Relaxed crystal structures

Ag2BeGeS4 (I-4), relaxed in r2SCAN+rVV10:
{"group": "I-4", "cell": {"a": 5.649, "c": 9.772}, "sites": [["Ag", "2a", 0, 0, 0], ["Ag", "2c", 0, 0.5, 0.25], ["Be", "2b", 0, 0, 0.5], ["Ge", "2d", 0, 0.5, 0.75], ["S", "8g", 0.195, 0.2422, 0.6191]]}

Ag2MgGeS4 (I-4), relaxed in r2SCAN+rVV10:
{"group": "I-4", "cell": {"a": 5.729, "c": 10.75}, "sites": [["Ag", "2a", 0, 0, 0], ["Ag", "2c", 0, 0.5, 0.25], ["Mg", "2b", 0, 0, 0.5], ["Ge", "2d", 0, 0.5, 0.75], ["S", "8g", 0.2181, 0.2685, 0.6313]]}

Ag2HgGeSe2S2 (C2), relaxed in r2SCAN+rVV10:
{"group": "C2", "cell": {"a": 12.978, "b": 5.687, "c": 5.764, "beta": 115.45}, "sites": [["Ag", "4c", 0.2427, 0, 0.2915], ["Hg", "2a", 0, 0.3998, 0], ["Ge", "2b", 0, 0.9313, 0.5], ["Se", "4c", 0.1313, 0.1796, 0.829], ["S", "4c", 0.1072, 0.7241, 0.3598]]}

Ag2HgGeSe2S2 (C2), relaxed in r2SCAN+rVV10:
{"group": "C2", "cell": {"a": 8.4, "b": 11.196, "c": 5.764, "beta": 134.1}, "sites": [["Ag", "2a", 0, 0, 0], ["Ag", "2b", 0, 0.2059, 0.5], ["Hg", "2a", 0, 0.46, 0], ["Ge", "2b", 0, 0.7171, 0.5], ["S", "4c", 0.2158, 0.6039, 0.945], ["Se", "4c", 0.2816, 0.336, 0.5311]]}

Ag2HgGeSe2S2 (P1), relaxed in r2SCAN+rVV10:
{"group": "P1", "cell": {"a": 6.033, "b": 5.753, "c": 6.926, "alpha": 114.61, "beta": 116.53, "gamma": 89.27}, "sites": [["Ag", "1a", 0, 0, 0], ["Ag", "1a", 0.1771, 0.8364, 0.4005], ["Hg", "1a", 0.4037, 0.4614, 0.9012], ["Ge", "1a", 0.6865, 0.2879, 0.4239], ["S", "1a", 0.7491, 0.928, 0.1759], ["S", "1a", 0.3381, 0.4046, 0.215], ["Se", "1a", 0.6281, 0.1572, 0.6852], ["Se", "1a", 0.0429, 0.6368, 0.6436]]}
